Relaxed structures: Fm-3m SrTe(100) on R-3c GaBO3(10-14)

3 cells of SrTe(100) on 2 of GaBO3(10-14), with [011] along [1-210]; the film is strained by −0.1% and −3.2% in the plane and +0.7% along its normal. The learned potential PET-MAD placed the film on the substrate, for up to three pairs of terminations. DFT then relaxed up to 6 Å on each side of the interface, with the rest of the substrate held and the rest of the film rigid, and the same atoms of each slab alone.

The interface (28 B, 28 Ga, 84 O, 18 Sr and 18 Te atoms), relaxed in r2SCAN+rVV10:
176
Lattice="4.5717 0 0 0 14.1554 0 0 0 50.4" pbc="T T F"
O 3.081 0.803 6.837
O 1.488 4.344 6.837
O 3.081 7.881 6.837
O 1.488 11.421 6.837
O 0.962 1.718 7.504
B 2.36 1.702 7.53
B 2.212 5.242 7.529
O 3.609 5.258 7.502
O 0.962 8.796 7.504
B 2.36 8.78 7.53
B 2.212 12.319 7.529
O 3.609 12.336 7.502
Ga 0.082 3.519 7.741
Ga 4.489 7.059 7.743
Ga 0.082 10.597 7.741
Ga 4.489 14.136 7.743
O 3.015 2.639 8.373
O 1.558 6.179 8.373
O 3.015 9.717 8.373
O 1.558 13.256 8.373
O 3.868 0.252 9.547
O 0.704 3.792 9.545
O 3.868 7.33 9.547
O 0.704 10.869 9.545
O 1.369 1.162 10.257
B 4.568 1.159 10.307
Ga 2.308 2.919 10.257
B 0.002 4.697 10.306
O 3.201 4.701 10.256
Ga 2.261 6.457 10.256
O 1.369 8.24 10.257
B 4.568 8.236 10.307
Ga 2.308 9.996 10.257
B 0.002 11.775 10.306
O 3.201 11.779 10.256
Ga 2.261 13.534 10.256
O 3.88 2.055 11.084
O 0.689 5.594 11.082
O 3.88 9.132 11.084
O 0.689 12.672 11.082
O 1.597 3.223 12.126
O 2.975 6.762 12.126
O 1.597 10.3 12.126
O 2.975 13.839 12.126
O 0.908 0.574 12.921
B 2.286 0.574 12.921
Ga 0 2.343 12.921
B 2.286 4.113 12.921
O 3.664 4.113 12.921
Ga 0 5.882 12.921
O 0.908 7.651 12.921
B 2.286 7.651 12.921
Ga 0 9.421 12.921
B 2.286 11.19 12.921
O 3.664 11.19 12.921
Ga 0 12.96 12.921
O 2.975 1.464 13.716
O 1.597 5.003 13.716
O 2.975 8.541 13.716
O 1.597 12.08 13.716
O 0.689 2.637 14.763
O 3.883 6.176 14.763
O 0.689 9.715 14.763
O 3.883 13.254 14.763
Ga 2.286 1.757 15.558
B 0 3.527 15.558
O 3.194 3.527 15.558
Ga 2.286 5.296 15.558
B 0 7.066 15.558
O 1.378 7.066 15.558
Ga 2.286 8.835 15.558
B 0 10.604 15.558
O 3.194 10.604 15.558
Ga 2.286 12.374 15.558
B 0 14.143 15.558
O 1.378 14.143 15.558
O 3.883 0.878 16.353
O 0.689 4.417 16.353
O 3.883 7.956 16.353
O 0.689 11.495 16.353
O 1.597 2.051 17.401
O 2.975 5.59 17.401
O 1.597 9.129 17.401
O 2.975 12.668 17.401
Ga 0 1.172 18.195
B 2.286 2.941 18.195
O 3.664 2.941 18.195
Ga 0 4.71 18.195
O 0.908 6.48 18.195
B 2.286 6.48 18.195
Ga 0 8.249 18.195
B 2.286 10.019 18.195
O 3.664 10.019 18.195
Ga 0 11.788 18.195
O 0.908 13.558 18.195
B 2.286 13.558 18.195
O 2.975 0.292 18.99
O 1.597 3.831 18.99
O 2.975 7.37 18.99
O 1.597 10.909 18.99
O 0.69 1.51 20.04
O 0.691 8.509 20.03
O 3.886 12.064 20
O 3.873 5.011 20.071
Ga 2.267 0.616 20.801
O 3.195 9.416 20.829
B 4.567 9.412 20.787
Ga 2.304 11.214 20.801
B 0.009 12.971 20.763
O 1.379 12.965 20.797
B 0.013 2.392 20.871
O 3.204 2.371 20.869
Ga 2.288 4.114 20.91
O 1.37 5.896 20.902
B 4.561 5.89 20.871
Ga 2.278 7.651 20.863
O 0.698 10.331 21.532
O 3.877 13.873 21.514
O 3.877 6.806 21.65
O 0.692 3.267 21.682
O 1.571 0.845 22.616
O 2.982 11.514 22.644
O 3.009 4.401 22.797
O 1.552 8.017 22.77
Ga 0.052 10.635 23.29
Ga 4.491 14.109 23.315
B 2.291 12.445 23.437
B 2.261 1.707 23.463
Ga 4.52 7.126 23.489
B 2.225 8.973 23.54
O 3.615 8.961 23.528
O 0.894 12.404 23.461
O 3.652 1.697 23.551
B 2.354 5.35 23.567
Ga 0.046 3.514 23.696
O 0.969 5.357 23.669
O 2.955 13.363 24.141
O 1.546 9.924 24.235
O 1.573 2.503 24.296
O 3.038 6.283 24.288
Sr 2.209 1.256 26.544
Te 4.352 3.697 26.516
Sr 2.166 6.05 26.673
Te 4.495 8.31 26.694
Sr 2.196 10.695 26.684
Te 0.008 13.07 26.793
Te 2.216 1.309 29.965
Sr 4.494 3.633 30
Te 2.212 5.976 30.014
Sr 4.507 8.345 30.026
Te 2.227 10.701 30.027
Sr 4.512 13.085 30.036
Sr 2.219 1.282 33.357
Te 4.505 3.642 33.357
Sr 2.219 6.001 33.357
Te 4.505 8.36 33.357
Sr 2.219 10.72 33.357
Te 4.505 13.079 33.357
Te 2.219 1.282 36.719
Sr 4.505 3.642 36.719
Te 2.219 6.001 36.719
Sr 4.505 8.36 36.719
Te 2.219 10.72 36.719
Sr 4.505 13.079 36.719
Te 4.509 3.646 40.037
Te 4.509 8.365 40.037
Te 4.509 13.083 40.037
Sr 2.225 1.286 40.083
Sr 2.225 6.005 40.083
Sr 2.225 10.723 40.083
Sr 4.511 3.645 43.308
Sr 4.511 8.364 43.308
Sr 4.511 13.082 43.308
Te 2.224 1.287 43.441
Te 2.224 6.005 43.441
Te 2.224 10.724 43.441

The strained slab of Fm-3m SrTe(100) alone (18 Sr and 18 Te atoms), relaxed in r2SCAN+rVV10:
36
Lattice="4.5717 0 0 0 14.1554 0 0 0 30.24" pbc="T T F"
Te 4.513 3.686 6.72
Te 4.512 8.404 6.717
Te 4.511 13.121 6.717
Sr 2.228 6.044 6.85
Sr 2.228 1.325 6.852
Sr 2.228 10.762 6.85
Te 2.224 1.324 10.119
Sr 4.511 3.684 10.074
Te 2.224 6.044 10.118
Sr 4.511 8.402 10.074
Te 2.223 10.762 10.118
Sr 4.511 13.12 10.073
Sr 2.222 1.323 13.438
Te 4.508 3.682 13.438
Sr 2.222 6.041 13.438
Te 4.508 8.4 13.438
Sr 2.222 10.76 13.438
Te 4.508 13.119 13.438
Te 2.222 1.323 16.801
Sr 4.508 3.682 16.801
Te 2.222 6.041 16.801
Sr 4.508 8.4 16.801
Te 2.222 10.76 16.801
Sr 4.508 13.119 16.801
Te 4.512 3.686 20.119
Te 4.512 8.405 20.119
Te 4.512 13.123 20.119
Sr 2.228 1.326 20.165
Sr 2.228 6.045 20.165
Sr 2.228 10.763 20.165
Sr 4.514 3.685 23.39
Sr 4.514 8.404 23.39
Sr 4.514 13.122 23.39
Te 2.227 1.327 23.523
Te 2.227 6.045 23.523
Te 2.227 10.764 23.523
